Relaxed structures: Sc2CuSiN4

In Sc2CuSiN4, every Cu atom was replaced by Mn or Co. Each began in the structure of Sc2CuSiN4, and the atoms and the lattice relaxed within its symmetry.

Sc2CoSiN4 (P-6m2), spin-polarized, relaxed in PBEsol (Quantum ESPRESSO):
{"group": "P-6m2", "cell": {"a": 3.23, "c": 9.969}, "sites": [["Co", "1f", "2/3", "1/3", 0.5], ["N", "1a", 0, 0, 0], ["N", "1d", "1/3", "2/3", 0.5], ["N", "2i", "2/3", "1/3", 0.1918], ["Sc", "2h", "1/3", "2/3", 0.2735], ["Si", "1e", "2/3", "1/3", 0]]}
